Relaxed structures from a DFT study of the etch step (*Si)SiH3 + H(g) → *Si• + SiH4(g) (H• breaking the last Si-Si back bond; once the site has reacted with 2 H2) on Si0.5Ge0.5(100)-(2×1), with one H on each dimer atom

They can include metastable forms, forms that only their symmetry keeps from distorting, and reference structures, such as a clean host or a free molecule. Many lattices were held, and may come from another functional. Learned potentials proposed many of the starting structures, and made any amorphous part.

A slab (28 Ge, 28 H and 28 Si atoms), relaxed in r2SCAN+rVV10 with the first 32 atoms held:
84
Lattice="11.0667 0 0 0 11.0667 0 0 0 22.5" pbc="T T F"
H 3.598 0.842 6.015
H 9.121 0.841 6.005
H 4.704 1.916 6.021
H 10.257 1.954 6.036
H 0.807 3.582 6.037
H 6.372 3.599 6.016
H 1.93 4.685 6.029
H 7.483 4.721 6.046
H 9.133 6.326 6.044
H 3.584 6.371 6
H 4.724 7.489 6.036
H 10.237 7.505 6.044
H 0.831 9.102 6.049
H 6.342 9.119 6.042
H 1.928 10.234 6.016
H 7.467 10.225 6.018
Ge 2.767 0 6.959
Ge 8.3 0 6.959
Si 0 2.767 6.959
Ge 5.533 2.767 6.959
Ge 2.767 5.533 6.959
Si 8.3 5.533 6.959
Si 0 8.3 6.959
Si 5.533 8.3 6.959
Si 1.383 1.383 8.343
Ge 6.917 1.383 8.343
Si 4.15 4.15 8.343
Ge 9.683 4.15 8.343
Si 1.383 6.917 8.343
Si 6.917 6.917 8.343
Ge 4.15 9.683 8.343
Ge 9.683 9.683 8.343
Si 2.724 2.799 9.671
Si 0.04 5.546 9.723
Ge 5.531 5.535 9.722
Si 8.278 8.293 9.693
Si 5.546 11.049 9.7
Ge 11.062 0.047 9.766
Ge 8.336 2.731 9.79
Ge 2.745 8.276 9.751
Ge 4.134 1.382 10.989
Si 1.352 4.121 11.105
Si 6.946 4.17 11.052
Ge 9.705 6.97 11.078
Si 1.4 9.717 11.074
Ge 6.897 9.656 11.122
Si 9.705 1.379 11.246
Ge 4.149 6.911 11.23
Ge 5.535 2.794 12.366
Si 8.289 5.54 12.357
Si 2.803 11.029 12.361
Ge 0.033 8.438 12.525
Si 0.035 2.768 12.56
Ge 2.695 5.467 12.599
Si 5.562 8.301 12.61
Ge 8.282 11.031 12.615
Si 1.53 1.34 13.747
Si 6.947 6.787 13.82
Si 4.135 9.748 13.833
Ge 6.814 1.441 13.927
Ge 4.198 4.069 13.949
Ge 9.628 4.222 13.857
Ge 1.306 6.952 13.973
Si 9.62 9.623 14.025
H 0.753 0.339 14.528
Si 5.004 0.446 15.122
Si 6.028 5.062 15.109
Ge 8.719 7.695 15.124
Ge 3.268 2.168 15.161
Ge 7.755 3.325 15.164
Si 10.508 6.028 15.155
Ge 2.802 8.371 15.26
H 10.042 1.363 15.612
Si 9.95 10.979 15.916
H 3.756 7.495 16.102
H 1.989 9.237 16.243
H 5.369 0.034 16.508
H 5.699 5.496 16.498
H 2.802 2.512 16.592
H 8.149 2.987 16.62
H 10.827 5.625 16.555
H 8.285 8.034 16.568
H 8.687 10.775 16.684
H 0.024 10.578 16.78

A slab (28 Ge, 28 H and 28 Si atoms), relaxed in r2SCAN+rVV10 with the first 32 atoms held:
84
Lattice="11.0667 0 0 0 11.0667 0 0 0 22.5" pbc="T T F"
H 3.598 0.842 6.015
H 9.121 0.841 6.005
H 4.704 1.916 6.021
H 10.257 1.954 6.036
H 0.807 3.582 6.037
H 6.372 3.599 6.016
H 1.93 4.685 6.029
H 7.483 4.721 6.046
H 9.133 6.326 6.044
H 3.584 6.371 6
H 4.724 7.489 6.036
H 10.237 7.505 6.044
H 0.831 9.102 6.049
H 6.342 9.119 6.042
H 1.928 10.234 6.016
H 7.467 10.225 6.018
Ge 2.767 0 6.959
Ge 8.3 0 6.959
Si 0 2.767 6.959
Ge 5.533 2.767 6.959
Ge 2.767 5.533 6.959
Si 8.3 5.533 6.959
Si 0 8.3 6.959
Si 5.533 8.3 6.959
Si 1.383 1.383 8.343
Ge 6.917 1.383 8.343
Si 4.15 4.15 8.343
Ge 9.683 4.15 8.343
Si 1.383 6.917 8.343
Si 6.917 6.917 8.343
Ge 4.15 9.683 8.343
Ge 9.683 9.683 8.343
Si 2.732 2.786 9.68
Si 0.052 5.52 9.683
Ge 5.532 5.535 9.722
Ge 2.756 8.284 9.748
Si 8.266 8.3 9.687
Si 5.521 11.058 9.74
Ge 0 0.046 9.766
Ge 8.344 2.735 9.79
Ge 9.675 6.888 10.989
Ge 4.05 1.343 11.078
Si 1.379 4.145 11.082
Si 6.931 4.152 11.051
Si 1.385 9.696 11.074
Si 9.741 1.41 11.245
Ge 4.167 6.928 11.227
Ge 6.922 9.681 11.152
Si 8.266 5.541 12.349
Ge 5.542 2.76 12.365
Ge 0.017 8.291 12.377
Si 0.067 2.828 12.542
Si 2.66 11.005 12.505
Ge 2.73 5.469 12.59
Si 5.562 8.329 12.624
Ge 8.353 11.063 12.636
Ge 9.631 4.248 13.836
Si 6.985 6.843 13.831
Si 1.437 1.438 13.9
Ge 6.846 1.44 13.943
Ge 4.269 4.11 13.93
Ge 1.31 6.936 13.939
Si 9.724 9.517 13.863
Si 4.115 9.747 13.876
H 10.733 10.186 14.726
Si 5.015 0.462 15.124
Ge 3.335 2.236 15.142
Si 6.077 5.107 15.108
Ge 8.78 7.743 15.132
Ge 7.777 3.346 15.16
Si 10.525 6.031 15.15
Ge 2.767 8.358 15.272
H 9.671 1.033 15.511
Si 0.054 1.204 15.786
H 3.672 7.456 16.14
H 1.923 9.221 16.232
H 0.21 2.546 16.422
H 5.362 0.068 16.521
H 5.723 5.518 16.498
H 10.854 5.615 16.544
H 2.926 2.574 16.594
H 8.191 3.024 16.613
H 8.349 8.155 16.556
H 0.511 0.174 16.754

A slab (28 Ge, 28 H and 28 Si atoms), relaxed in r2SCAN+rVV10 with the first 32 atoms held:
84
Lattice="11.0667 0 0 0 11.0667 0 0 0 25" pbc="T T F"
H 3.598 0.842 6.015
H 9.121 0.841 6.005
H 4.704 1.916 6.021
H 10.257 1.954 6.036
H 0.807 3.582 6.037
H 6.372 3.599 6.016
H 1.93 4.685 6.029
H 7.483 4.721 6.046
H 9.133 6.326 6.044
H 3.584 6.371 6
H 4.724 7.489 6.036
H 10.237 7.505 6.044
H 0.831 9.102 6.049
H 6.342 9.119 6.042
H 1.928 10.234 6.016
H 7.467 10.225 6.018
Ge 2.767 0 6.959
Ge 8.3 0 6.959
Si 0 2.767 6.959
Ge 5.533 2.767 6.959
Ge 2.767 5.533 6.959
Si 8.3 5.533 6.959
Si 0 8.3 6.959
Si 5.533 8.3 6.959
Si 1.383 1.383 8.343
Ge 6.917 1.383 8.343
Si 4.15 4.15 8.343
Ge 9.683 4.15 8.343
Si 1.383 6.917 8.343
Si 6.917 6.917 8.343
Ge 4.15 9.683 8.343
Ge 9.683 9.683 8.343
Si 2.726 2.797 9.671
Si 0.042 5.544 9.722
Ge 5.53 5.536 9.723
Si 8.282 8.29 9.693
Si 5.547 11.047 9.7
Ge 11.063 0.045 9.766
Ge 8.337 2.73 9.79
Ge 2.745 8.274 9.751
Ge 4.133 1.377 10.99
Si 1.354 4.119 11.105
Si 6.946 4.169 11.052
Ge 9.71 6.967 11.08
Si 1.402 9.716 11.075
Ge 6.899 9.653 11.121
Si 9.707 1.379 11.245
Ge 4.151 6.911 11.229
Ge 5.534 2.792 12.362
Si 8.293 5.536 12.357
Si 2.805 11.024 12.364
Ge 0.037 8.436 12.526
Si 0.037 2.765 12.559
Ge 2.698 5.465 12.599
Si 5.565 8.299 12.61
Ge 8.284 11.03 12.612
Si 1.531 1.336 13.748
Si 6.95 6.783 13.818
Si 4.137 9.742 13.836
Ge 6.814 1.437 13.921
Ge 4.198 4.064 13.95
Ge 9.63 4.218 13.858
Ge 1.311 6.948 13.974
Si 9.621 9.62 14.022
H 0.753 0.336 14.529
Si 5.007 0.442 15.122
Si 6.031 5.058 15.107
Ge 8.722 7.692 15.121
Ge 3.269 2.164 15.162
Ge 7.758 3.319 15.163
Si 10.511 6.025 15.152
Ge 2.809 8.361 15.266
H 10.044 1.36 15.609
Si 9.944 10.976 15.915
H 3.762 7.483 16.105
H 1.996 9.225 16.249
H 5.375 0.031 16.508
H 5.703 5.491 16.496
H 2.804 2.508 16.592
H 8.148 2.979 16.618
H 10.828 5.626 16.553
H 8.286 8.033 16.565
H 8.675 10.78 16.674
H 0.01 10.569 16.784

A slab (28 Ge, 29 H and 28 Si atoms, net moment 1 μB), relaxed in r2SCAN+rVV10 with the first 32 atoms held:
85
Lattice="11.0667 0 0 0 11.0667 0 0 0 25" pbc="T T F"
H 3.598 0.842 6.015
H 9.121 0.841 6.005
H 4.704 1.916 6.021
H 10.257 1.954 6.036
H 0.807 3.582 6.037
H 6.372 3.599 6.016
H 1.93 4.685 6.029
H 7.483 4.721 6.046
H 9.133 6.326 6.044
H 3.584 6.371 6
H 4.724 7.489 6.036
H 10.237 7.505 6.044
H 0.831 9.102 6.049
H 6.342 9.119 6.042
H 1.928 10.234 6.016
H 7.467 10.225 6.018
Ge 2.767 0 6.959
Ge 8.3 0 6.959
Si 0 2.767 6.959
Ge 5.533 2.767 6.959
Ge 2.767 5.533 6.959
Si 8.3 5.533 6.959
Si 0 8.3 6.959
Si 5.533 8.3 6.959
Si 1.383 1.383 8.343
Ge 6.917 1.383 8.343
Si 4.15 4.15 8.343
Ge 9.683 4.15 8.343
Si 1.383 6.917 8.343
Si 6.917 6.917 8.343
Ge 4.15 9.683 8.343
Ge 9.683 9.683 8.343
Si 2.728 2.793 9.675
Si 0.051 5.523 9.702
Ge 5.531 5.537 9.726
Ge 2.753 8.278 9.748
Si 8.274 8.296 9.692
Si 5.537 11.053 9.717
Ge 11.061 0.049 9.766
Ge 8.331 2.741 9.793
Ge 4.102 1.367 11.023
Ge 9.693 6.919 11.024
Si 1.365 4.125 11.103
Si 6.936 4.17 11.066
Si 1.396 9.708 11.063
Ge 6.91 9.667 11.144
Si 9.714 1.403 11.242
Ge 4.161 6.92 11.234
Ge 5.531 2.782 12.374
Si 8.284 5.55 12.367
Ge 0.018 8.373 12.435
Si 2.742 11.024 12.41
Si 0.04 2.793 12.561
Ge 2.712 5.469 12.598
Si 5.565 8.317 12.627
Ge 8.324 11.062 12.641
Si 1.456 1.344 13.809
Si 6.981 6.834 13.842
Si 4.118 9.753 13.849
Ge 6.819 1.442 13.946
Ge 9.631 4.242 13.866
Ge 1.304 6.953 13.943
Si 9.709 9.596 13.926
Ge 4.21 4.075 13.955
H 0.565 0.461 14.631
Si 4.992 0.453 15.131
Si 6.045 5.088 15.114
Ge 8.785 7.762 15.148
Ge 3.254 2.179 15.168
Ge 7.76 3.338 15.167
Si 10.526 6.046 15.159
Ge 2.73 8.415 15.26
H 1.844 9.326 16.136
H 3.616 7.581 16.211
H 8.463 0.099 16.341
H 5.349 0.043 16.52
H 5.709 5.503 16.507
H 2.825 2.532 16.61
H 8.152 3.015 16.629
H 10.867 5.644 16.555
H 8.331 8.122 16.58
H 10.435 1.447 16.742
Si 9.578 0.365 17.283
H 10.381 10.198 17.456
H 9.018 0.784 18.59

A slab (28 Ge, 29 H and 28 Si atoms, net moment 1 μB), relaxed in r2SCAN+rVV10 with the first 32 atoms held:
85
Lattice="11.0667 0 0 0 11.0667 0 0 0 25" pbc="T T F"
H 3.598 0.842 6.015
H 9.121 0.841 6.005
H 4.704 1.916 6.021
H 10.257 1.954 6.036
H 0.807 3.582 6.037
H 6.372 3.599 6.016
H 1.93 4.685 6.029
H 7.483 4.721 6.046
H 9.133 6.326 6.044
H 3.584 6.371 6
H 4.724 7.489 6.036
H 10.237 7.505 6.044
H 0.831 9.102 6.049
H 6.342 9.119 6.042
H 1.928 10.234 6.016
H 7.467 10.225 6.018
Ge 2.767 0 6.959
Ge 8.3 0 6.959
Si 0 2.767 6.959
Ge 5.533 2.767 6.959
Ge 2.767 5.533 6.959
Si 8.3 5.533 6.959
Si 0 8.3 6.959
Si 5.533 8.3 6.959
Si 1.383 1.383 8.343
Ge 6.917 1.383 8.343
Si 4.15 4.15 8.343
Ge 9.683 4.15 8.343
Si 1.383 6.917 8.343
Si 6.917 6.917 8.343
Ge 4.15 9.683 8.343
Ge 9.683 9.683 8.343
Si 2.728 2.797 9.671
Si 0.04 5.545 9.723
Ge 5.53 5.536 9.725
Si 8.281 8.289 9.692
Si 5.546 11.049 9.7
Ge 11.062 0.045 9.766
Ge 8.336 2.731 9.792
Ge 2.745 8.275 9.753
Ge 4.135 1.378 10.994
Si 1.354 4.121 11.1
Si 6.947 4.17 11.055
Ge 9.707 6.967 11.084
Si 1.4 9.716 11.075
Ge 6.897 9.651 11.117
Si 9.706 1.378 11.245
Ge 4.15 6.912 11.232
Ge 5.535 2.803 12.373
Si 8.286 5.537 12.365
Si 2.802 11.024 12.364
Ge 0.035 8.438 12.528
Si 0.042 2.765 12.554
Ge 2.694 5.465 12.597
Si 5.564 8.301 12.61
Ge 8.284 11.024 12.609
Si 1.531 1.337 13.748
Si 6.945 6.788 13.825
Si 4.134 9.742 13.835
Ge 6.822 1.43 13.923
Ge 9.636 4.209 13.854
Ge 4.191 4.07 13.958
Ge 1.309 6.949 13.973
Si 9.62 9.621 14.027
H 0.747 0.342 14.529
Si 5.006 0.441 15.117
Si 6.023 5.064 15.11
Si 10.511 6.02 15.148
Ge 8.724 7.69 15.124
Ge 3.269 2.163 15.163
Ge 7.763 3.314 15.172
Ge 2.807 8.36 15.266
H 10.026 1.366 15.622
Si 9.934 10.98 15.92
H 3.762 7.484 16.106
H 1.994 9.226 16.249
H 5.377 0.032 16.502
H 5.696 5.498 16.499
H 10.83 5.615 16.548
H 2.806 2.501 16.595
H 8.293 8.028 16.569
H 8.665 10.773 16.676
H 0 10.576 16.791
H 9.445 2.714 18.033
H 9.829 2.489 18.631

A slab (28 Ge, 25 H and 27 Si atoms, net moment 1 μB), relaxed in r2SCAN+rVV10 with the first 32 atoms held:
80
Lattice="11.0667 0 0 0 11.0667 0 0 0 25" pbc="T T F"
H 3.598 0.842 6.015
H 9.121 0.841 6.005
H 4.704 1.916 6.021
H 10.257 1.954 6.036
H 0.807 3.582 6.037
H 6.372 3.599 6.016
H 1.93 4.685 6.029
H 7.483 4.721 6.046
H 9.133 6.326 6.044
H 3.584 6.371 6
H 4.724 7.489 6.036
H 10.237 7.505 6.044
H 0.831 9.102 6.049
H 6.342 9.119 6.042
H 1.928 10.234 6.016
H 7.467 10.225 6.018
Ge 2.767 0 6.959
Ge 8.3 0 6.959
Si 0 2.767 6.959
Ge 5.533 2.767 6.959
Ge 2.767 5.533 6.959
Si 8.3 5.533 6.959
Si 0 8.3 6.959
Si 5.533 8.3 6.959
Si 1.383 1.383 8.343
Ge 6.917 1.383 8.343
Si 4.15 4.15 8.343
Ge 9.683 4.15 8.343
Si 1.383 6.917 8.343
Si 6.917 6.917 8.343
Ge 4.15 9.683 8.343
Ge 9.683 9.683 8.343
Si 2.728 2.793 9.674
Si 0.052 5.524 9.702
Ge 5.531 5.537 9.725
Ge 2.753 8.278 9.749
Si 8.274 8.295 9.692
Si 5.535 11.053 9.719
Ge 11.062 0.048 9.765
Ge 8.332 2.741 9.792
Ge 4.095 1.364 11.027
Ge 9.692 6.917 11.025
Si 1.368 4.125 11.102
Si 6.935 4.168 11.063
Si 1.393 9.705 11.064
Ge 6.908 9.664 11.142
Si 9.715 1.401 11.24
Ge 4.162 6.92 11.232
Ge 5.532 2.779 12.369
Si 8.281 5.548 12.364
Ge 0.017 8.37 12.439
Si 2.734 11.02 12.418
Si 0.042 2.794 12.557
Ge 2.716 5.467 12.597
Si 5.564 8.313 12.628
Ge 8.324 11.057 12.634
Si 1.454 1.35 13.815
Si 6.981 6.828 13.844
Ge 6.823 1.439 13.937
Ge 9.63 4.239 13.857
Ge 1.307 6.949 13.943
Si 9.703 9.592 13.927
Si 4.118 9.75 13.851
Ge 4.219 4.075 13.953
H 0.558 0.496 14.663
Si 4.996 0.453 15.124
Si 6.057 5.075 15.117
Ge 3.261 2.181 15.163
Ge 7.773 3.321 15.168
Si 10.526 6.04 15.154
Ge 8.784 7.756 15.15
Ge 2.738 8.403 15.261
H 3.631 7.557 16.195
H 1.859 9.304 16.155
H 5.353 0.046 16.515
H 5.719 5.49 16.509
H 10.862 5.631 16.549
H 2.838 2.533 16.606
H 8.184 2.978 16.618
H 8.331 8.107 16.583
